Relaxed structures: I41md TaAs(101) on I4/mmm La2O2Te(103)

5 cells of TaAs(101) on 3 of La2O2Te(103), with [15-1] along [3-3-1]; the film is strained by +4.6% and +1.4% in the plane and −1.8% along its normal. The learned potential PET-MAD placed the film on the substrate, for up to three pairs of terminations. DFT then relaxed up to 6 Å on each side of the interface, with the rest of the substrate held and the rest of the film rigid, and the same atoms of each slab alone.

The interface (40 As, 42 La, 42 O, 40 Ta and 21 Te atoms), relaxed in r2SCAN+rVV10:
185
Lattice="-6.1695 -8.9872 0 6.1695 -8.9872 0 0 0 48" pbc="T T F"
O -2.055 -13.928 7.263
O 2.058 -13.928 7.263
O 0.001 -4.941 7.263
Te -2.063 -10.045 7.93
Te 2.049 -10.045 7.93
La -4.116 -7.216 7.934
La -0.003 -7.216 7.934
La 4.11 -7.216 7.934
Te -0.007 -1.058 7.93
La -0.006 -13.069 7.963
La -2.062 -4.082 7.963
La 2.051 -4.082 7.963
O -0.001 -15.304 8.678
O -2.057 -6.317 8.678
O 2.056 -6.317 8.678
O -4.112 -7.657 10.192
O 0.001 -7.657 10.192
O 4.114 -7.657 10.192
La -4.115 -9.977 10.798
La -0.002 -9.977 10.798
La 4.111 -9.977 10.798
Te -2.056 -12.876 10.874
Te 2.057 -12.876 10.874
Te 0 -3.889 10.874
La -0.001 -15.802 11.029
La -2.058 -6.815 11.029
La 2.055 -6.815 11.029
O -2.057 -9.073 11.655
O 2.056 -9.073 11.655
O 0 -0.086 11.655
O -4.113 -10.468 13.134
O 0 -10.468 13.134
O 4.113 -10.468 13.134
La 0 -12.749 13.809
La -2.057 -3.762 13.809
La 2.057 -3.762 13.809
Te -4.113 -6.681 13.882
Te 0 -6.681 13.882
Te 4.113 -6.681 13.882
La -2.056 -9.599 13.955
La 2.056 -9.599 13.955
La 0 -0.612 13.955
O -2.057 -11.88 14.629
O 2.057 -11.88 14.629
O 0 -2.893 14.629
O 0 -13.292 16.125
O -2.057 -4.305 16.125
O 2.057 -4.305 16.125
La 0 -15.573 16.8
La -2.057 -6.586 16.8
La 2.057 -6.586 16.8
La -2.057 -12.423 16.945
La 2.057 -12.423 16.945
Te -4.113 -9.504 16.872
Te 0 -9.504 16.872
Te 4.113 -9.504 16.872
La 0 -3.435 16.945
O -2.056 -14.704 17.62
O 2.057 -14.704 17.62
O 0 -5.716 17.62
O 0 -16.115 19.116
O -2.056 -7.128 19.116
O 2.056 -7.128 19.116
La -2.057 -9.409 19.79
La 2.057 -9.409 19.79
La 0 -0.422 19.79
Te 0 -12.328 19.863
La -4.113 -6.259 19.936
La 0 -6.259 19.936
La 4.113 -6.259 19.936
Te -2.056 -3.34 19.863
Te 2.057 -3.34 19.863
O -4.113 -8.54 20.611
O 0 -8.54 20.611
O 4.113 -8.54 20.611
O -2.056 -9.98 22.053
O 2.067 -9.931 22.11
O -0.002 -0.973 22.161
Te -2.094 -6.123 22.631
La 2.018 -12.239 22.756
La -2.032 -12.185 22.9
La -4.057 -9.058 22.896
La 4.09 -9.104 22.902
La -0.019 -9.009 22.919
La 0.033 -3.266 22.922
Te 2.056 -6.146 23.028
Te -0.026 -15.347 23.268
O -0.011 -11.27 23.636
O -4.099 -11.32 23.716
O 4.128 -11.341 23.652
O 1.869 -12.779 24.94
O -1.962 -12.8 25.22
O 0.099 -3.69 25.338
Te -2.01 -8.89 25.473
O -2.07 -5.287 25.793
La 4.006 -11.974 25.917
La 3.948 -6.001 25.887
La 2.099 -14.901 26.012
La 0.091 -11.582 26.048
La -4.054 -11.846 26.086
Te 2.211 -8.919 26.114
La -0.046 -6.092 26.263
O 2.101 -5.173 27.044
O 1.913 -12.763 27.413
Te -5.045 -8.92 27.631
As -1.711 -12.502 28.545
As 4.393 -7.057 28.628
As 4.427 -10.753 28.656
As -1.531 -8.931 28.678
As -1.768 -5.351 28.73
Ta 2.416 -5.228 29.076
Ta 2.494 -12.489 29.194
Ta 2.56 -8.932 29.153
Ta -3.424 -10.624 29.348
Ta -3.418 -7.259 29.357
Ta -0.441 -14.292 30.014
Ta 5.776 -8.916 30.014
Ta -0.372 -3.558 29.996
Ta -0.376 -10.745 30.062
Ta -0.347 -7.107 30.061
As 2.019 -14.318 30.995
As 2.041 -10.669 31.026
As 2.071 -7.105 30.962
As 2.055 -3.535 31.013
As -4.176 -8.94 31.099
As -0.817 -16.103 31.868
As -0.809 -12.531 31.897
As -0.799 -8.916 31.899
As -0.81 -5.304 31.897
As -0.82 -1.733 31.868
Ta 3.46 -12.513 32.375
Ta -2.684 -10.732 32.375
Ta 3.464 -8.903 32.37
Ta -2.699 -7.114 32.372
Ta 3.474 -5.324 32.369
Ta 0.615 -14.319 33.204
Ta 0.609 -10.712 33.213
Ta -5.584 -8.918 33.23
Ta 0.621 -7.118 33.197
Ta 0.614 -3.518 33.2
As -3.161 -12.513 34.256
As 3.008 -10.716 34.256
As -3.161 -8.918 34.256
As 3.008 -7.121 34.256
As -3.161 -5.323 34.256
As 0.171 -16.106 35.098
As 0.172 -12.511 35.098
As 0.172 -8.916 35.098
As 0.171 -5.322 35.098
As 0.172 -1.727 35.098
Ta -1.72 -14.308 35.566
Ta -1.72 -10.713 35.566
Ta 4.449 -8.916 35.566
Ta -1.72 -7.119 35.566
Ta -1.72 -3.524 35.566
Ta 1.558 -14.309 36.457
Ta 1.558 -10.714 36.457
Ta -4.612 -8.917 36.457
Ta 1.558 -7.119 36.457
Ta 1.558 -3.524 36.457
As -2.158 -12.511 37.406
As 4.012 -10.713 37.406
As -2.158 -8.916 37.406
As 4.012 -7.119 37.406
As -2.158 -5.321 37.406
As 1.126 -16.107 38.431
As 1.126 -12.512 38.431
As 1.126 -8.918 38.431
As 1.126 -5.323 38.431
As 1.126 -1.728 38.431
Ta -0.857 -14.311 38.887
Ta -0.857 -10.716 38.887
Ta 5.312 -8.918 38.887
Ta -0.857 -7.121 38.887
Ta -0.857 -3.526 38.887
Ta -3.423 -12.512 39.508
Ta 2.747 -10.714 39.508
Ta -3.423 -8.917 39.508
Ta 2.747 -7.12 39.508
Ta -3.423 -5.322 39.508
As -1.31 -12.52 40.795
As 4.86 -10.723 40.795
As -1.31 -8.925 40.795
As 4.86 -7.128 40.795
As -1.31 -5.33 40.795

The strained slab of I41md TaAs(101) alone (40 As and 40 Ta atoms), relaxed in r2SCAN+rVV10:
80
Lattice="-6.1695 -8.9872 0 6.1695 -8.9872 0 0 0 25.6" pbc="T T F"
As -1.53 -12.536 6.565
As 4.639 -10.738 6.565
As -1.53 -8.941 6.565
As 4.64 -7.143 6.565
As -1.53 -5.346 6.565
Ta 3.053 -12.536 7.575
Ta -3.117 -10.738 7.576
Ta 3.053 -8.94 7.575
Ta -3.117 -7.143 7.575
Ta 3.053 -5.346 7.575
Ta -0.502 -14.333 8.234
Ta -0.502 -10.738 8.234
Ta 5.667 -8.941 8.234
Ta -0.502 -7.143 8.234
Ta -0.502 -3.548 8.234
As 2.014 -14.333 9.147
As 2.014 -10.738 9.147
As -4.155 -8.94 9.147
As 2.014 -7.143 9.147
As 2.014 -3.548 9.147
As -0.784 -16.13 10.099
As -0.784 -12.535 10.099
As -0.784 -8.94 10.099
As -0.784 -5.345 10.099
As -0.784 -1.75 10.099
Ta 3.488 -12.535 10.517
Ta -2.681 -10.738 10.517
Ta 3.488 -8.941 10.517
Ta -2.681 -7.143 10.517
Ta 3.488 -5.346 10.517
Ta 0.65 -14.332 11.389
Ta 0.65 -10.737 11.389
Ta -5.519 -8.94 11.389
Ta 0.65 -7.143 11.389
Ta 0.65 -3.548 11.389
As -3.126 -12.536 12.427
As 3.044 -10.739 12.427
As -3.126 -8.941 12.427
As 3.044 -7.144 12.427
As -3.126 -5.346 12.427
As 0.207 -16.129 13.269
As 0.207 -12.534 13.269
As 0.207 -8.94 13.269
As 0.207 -5.345 13.269
As 0.207 -1.75 13.269
Ta -1.685 -14.331 13.737
Ta -1.685 -10.736 13.737
Ta 4.485 -8.939 13.737
Ta -1.685 -7.142 13.737
Ta -1.685 -3.547 13.737
Ta 1.593 -14.332 14.629
Ta 1.593 -10.737 14.629
Ta -4.576 -8.94 14.629
Ta 1.593 -7.142 14.629
Ta 1.593 -3.547 14.629
As -2.123 -12.534 15.577
As 4.047 -10.736 15.577
As -2.123 -8.939 15.577
As 4.047 -7.142 15.577
As -2.123 -5.344 15.577
As 1.161 -16.13 16.602
As 1.161 -12.536 16.602
As 1.161 -8.941 16.602
As 1.161 -5.346 16.602
As 1.161 -1.751 16.602
Ta -0.822 -14.334 17.058
Ta -0.822 -10.739 17.058
Ta 5.348 -8.941 17.058
Ta -0.822 -7.144 17.058
Ta -0.822 -3.549 17.058
Ta -3.388 -12.535 17.68
Ta 2.782 -10.738 17.68
Ta -3.388 -8.94 17.68
Ta 2.782 -7.143 17.68
Ta -3.388 -5.345 17.68
As -1.275 -12.543 18.966
As 4.895 -10.746 18.966
As -1.275 -8.948 18.966
As 4.895 -7.151 18.966
As -1.275 -5.354 18.966

The interface (40 As, 42 La, 42 O, 40 Ta and 21 Te atoms), relaxed in r2SCAN+rVV10:
185
Lattice="-6.1695 -8.9872 0 6.1695 -8.9872 0 0 0 46.08" pbc="T T F"
O -2.055 -13.928 6.676
O 2.058 -13.928 6.676
O 0.001 -4.941 6.676
Te -2.063 -10.045 7.342
Te 2.049 -10.045 7.342
La -4.116 -7.216 7.346
La -0.003 -7.216 7.346
La 4.11 -7.216 7.346
Te -0.007 -1.058 7.342
La -0.006 -13.069 7.376
La -2.062 -4.082 7.376
La 2.051 -4.082 7.376
O -0.001 -15.304 8.091
O -2.057 -6.317 8.091
O 2.056 -6.317 8.091
O -4.112 -7.657 9.604
O 0.001 -7.657 9.604
O 4.114 -7.657 9.604
La -4.115 -9.977 10.211
La -0.002 -9.977 10.211
La 4.111 -9.977 10.211
Te -2.056 -12.876 10.286
Te 2.057 -12.876 10.286
Te 0 -3.889 10.286
La -0.001 -15.802 10.442
La -2.058 -6.815 10.442
La 2.055 -6.815 10.442
O -2.057 -9.073 11.068
O 2.056 -9.073 11.068
O 0 -0.086 11.068
O -4.113 -10.468 12.547
O 0 -10.468 12.547
O 4.113 -10.468 12.547
La 0 -12.749 13.221
La -2.057 -3.762 13.221
La 2.057 -3.762 13.221
Te -4.113 -6.681 13.294
Te 0 -6.681 13.294
Te 4.113 -6.681 13.294
La -2.056 -9.599 13.367
La 2.056 -9.599 13.367
La 0 -0.612 13.367
O -2.057 -11.88 14.042
O 2.057 -11.88 14.042
O 0 -2.893 14.042
O 0 -13.292 15.537
O -2.057 -4.305 15.537
O 2.057 -4.305 15.537
La 0 -15.573 16.212
La -2.057 -6.586 16.212
La 2.057 -6.586 16.212
Te -4.113 -9.504 16.285
Te 0 -9.504 16.285
Te 4.113 -9.504 16.285
La -2.057 -12.423 16.358
La 2.057 -12.423 16.358
La 0 -3.435 16.358
O -2.056 -14.704 17.033
O 2.057 -14.704 17.033
O 0 -5.716 17.033
O 0 -16.115 18.528
O -2.056 -7.128 18.528
O 2.056 -7.128 18.528
La -2.057 -9.409 19.203
La 2.057 -9.409 19.203
La 0 -0.422 19.203
Te 0 -12.328 19.276
La -4.113 -6.259 19.349
La 0 -6.259 19.349
La 4.113 -6.259 19.349
Te -2.056 -3.34 19.276
Te 2.057 -3.34 19.276
O -4.113 -8.54 20.024
O 0 -8.54 20.024
O 4.113 -8.54 20.024
O -2.053 -9.954 21.503
O 2.063 -9.969 21.489
O 0.003 -0.926 21.55
La -2.063 -12.238 22.194
La 2.079 -12.231 22.229
Te -2.072 -6.159 22.232
Te 2.075 -6.14 22.21
La 0.004 -3.211 22.182
La -4.076 -9.065 22.346
La 0.011 -9.074 22.341
La 4.076 -9.068 22.339
Te 0.01 -15.175 22.39
O 0.007 -11.362 22.969
O -4.093 -11.337 23.002
O 4.108 -11.342 23.038
O 0.013 -3.696 24.446
O -2.019 -12.775 24.524
O 2.03 -12.774 24.592
Te 2.087 -8.964 25.112
La 0.025 -6.013 25.055
Te -2.058 -8.96 25.238
Te -0.012 -17.884 25.336
La -4.101 -11.875 25.341
La -0.017 -11.807 25.274
La 3.994 -6.051 25.297
La -3.985 -6.039 25.281
La 4.145 -11.875 25.387
O -2.012 -5.196 25.713
O 2.06 -5.171 25.777
O -0.028 -14.162 26.195
As 0.218 -10.412 27.925
As -5.83 -8.715 27.938
As 0.176 -6.93 27.919
As 0.193 -3.286 27.853
As 0.304 -14.065 28.003
As -2.624 -12.271 28.46
As 3.544 -10.468 28.496
As 3.553 -6.877 28.488
As -2.637 -8.702 28.595
As -2.673 -5.082 28.619
Ta 1.723 -12.179 29.209
Ta -4.464 -10.564 29.221
Ta 1.682 -8.641 29.204
Ta -4.427 -6.887 29.226
Ta 1.638 -5.111 29.177
Ta -1.353 -14.059 29.943
Ta 4.848 -8.689 29.927
Ta -1.273 -3.302 29.937
Ta -1.298 -10.457 29.959
Ta -1.293 -6.869 29.959
As 1.084 -14.042 31.015
As 1.111 -10.425 31.049
As -5.077 -8.709 31.02
As 1.118 -6.872 31.049
As 1.112 -3.333 31.044
As -1.747 -12.269 31.844
As 4.43 -10.478 31.835
As 4.43 -6.881 31.833
As -1.743 -8.672 31.866
As -1.744 -5.071 31.864
Ta -3.641 -6.876 32.342
Ta 2.536 -12.266 32.352
Ta -3.629 -10.485 32.35
Ta 2.566 -8.672 32.361
Ta 2.562 -5.09 32.363
Ta -0.337 -14.063 33.2
Ta -0.337 -10.468 33.2
Ta 5.833 -8.671 33.2
Ta -0.337 -6.873 33.2
Ta -0.337 -3.278 33.2
As 2.084 -14.076 34.248
As 2.084 -10.481 34.248
As -4.085 -8.684 34.248
As 2.084 -6.886 34.248
As 2.084 -3.291 34.248
As -0.669 -15.866 35.098
As -0.669 -12.272 35.098
As -0.669 -8.677 35.098
As -0.669 -5.082 35.098
As -0.669 -1.487 35.098
Ta -2.596 -14.071 35.501
Ta 3.573 -12.274 35.501
Ta -2.596 -10.476 35.501
Ta 3.573 -8.679 35.501
Ta -2.596 -6.881 35.501
Ta 0.659 -14.07 36.511
Ta 0.659 -10.476 36.511
Ta -5.51 -8.678 36.511
Ta 0.659 -6.881 36.511
Ta 0.659 -3.286 36.511
As -3.007 -12.274 37.277
As 3.162 -10.476 37.277
As -3.008 -8.679 37.277
As 3.162 -6.881 37.277
As -3.008 -5.084 37.277
As 0.233 -15.867 38.55
As 0.233 -12.272 38.55
As 0.233 -8.677 38.55
As 0.233 -5.082 38.55
As 0.233 -1.487 38.55
Ta -1.877 -14.071 38.776
Ta -1.877 -10.476 38.776
Ta 4.293 -8.679 38.776
Ta -1.877 -6.881 38.776
Ta -1.877 -3.287 38.776
Ta 2.108 -14.062 39.44
Ta 2.108 -10.467 39.44
Ta -4.062 -8.67 39.44
Ta 2.108 -6.872 39.44
Ta 2.108 -3.278 39.44

The strained slab of I41md TaAs(101) alone (40 As and 40 Ta atoms), relaxed in r2SCAN+rVV10:
80
Lattice="-6.1695 -8.9872 0 6.1695 -8.9872 0 0 0 25.6" pbc="T T F"
As 0.16 -17.658 7.015
As 0.16 -14.063 7.015
As 0.16 -10.469 7.015
As 0.16 -6.874 7.015
As 0.16 -3.279 7.015
As -2.705 -12.265 7.734
As 3.464 -10.468 7.734
As -2.705 -8.67 7.734
As 3.464 -6.873 7.734
As -2.705 -5.075 7.734
Ta 1.616 -12.265 8.341
Ta -4.554 -10.468 8.341
Ta 1.616 -8.67 8.341
Ta -4.554 -6.873 8.341
Ta 1.616 -5.075 8.341
Ta -1.309 -14.062 9.059
Ta -1.309 -10.467 9.059
Ta 4.861 -8.669 9.059
Ta -1.309 -6.872 9.059
Ta -1.309 -3.277 9.059
As 1.106 -14.062 10.204
As 1.106 -10.467 10.204
As -5.064 -8.67 10.204
As 1.106 -6.873 10.204
As 1.106 -3.278 10.204
As -1.73 -12.264 11.014
As 4.44 -10.466 11.014
As -1.729 -8.669 11.014
As 4.44 -6.872 11.014
As -1.73 -5.074 11.014
Ta 2.553 -12.267 11.537
Ta -3.616 -10.469 11.537
Ta 2.553 -8.672 11.537
Ta -3.616 -6.874 11.537
Ta 2.553 -5.077 11.537
Ta -0.335 -14.057 12.377
Ta -0.335 -10.462 12.377
Ta 5.834 -8.665 12.377
Ta -0.335 -6.867 12.377
Ta -0.335 -3.273 12.377
As 2.086 -14.07 13.426
As 2.086 -10.475 13.426
As -4.084 -8.678 13.426
As 2.086 -6.88 13.426
As 2.086 -3.285 13.426
As -0.668 -15.861 14.276
As -0.668 -12.266 14.276
As -0.668 -8.671 14.276
As -0.668 -5.076 14.276
As -0.668 -1.481 14.276
Ta -2.595 -14.066 14.679
Ta 3.575 -12.268 14.679
Ta -2.595 -10.471 14.679
Ta 3.575 -8.673 14.679
Ta -2.595 -6.876 14.679
Ta 0.661 -14.065 15.688
Ta 0.661 -10.47 15.688
Ta -5.509 -8.672 15.688
Ta 0.661 -6.875 15.688
Ta 0.661 -3.28 15.688
As -3.006 -12.268 16.455
As 3.163 -10.47 16.455
As -3.006 -8.673 16.455
As 3.163 -6.875 16.455
As -3.006 -5.078 16.455
As 0.235 -15.861 17.728
As 0.235 -12.266 17.728
As 0.235 -8.671 17.728
As 0.235 -5.076 17.728
As 0.235 -1.482 17.728
Ta -1.876 -14.065 17.954
Ta -1.876 -10.471 17.954
Ta 4.294 -8.673 17.954
Ta -1.875 -6.876 17.954
Ta -1.875 -3.281 17.954
Ta 2.109 -14.056 18.618
Ta 2.109 -10.462 18.618
Ta -4.06 -8.664 18.618
Ta 2.109 -6.867 18.618
Ta 2.109 -3.272 18.618
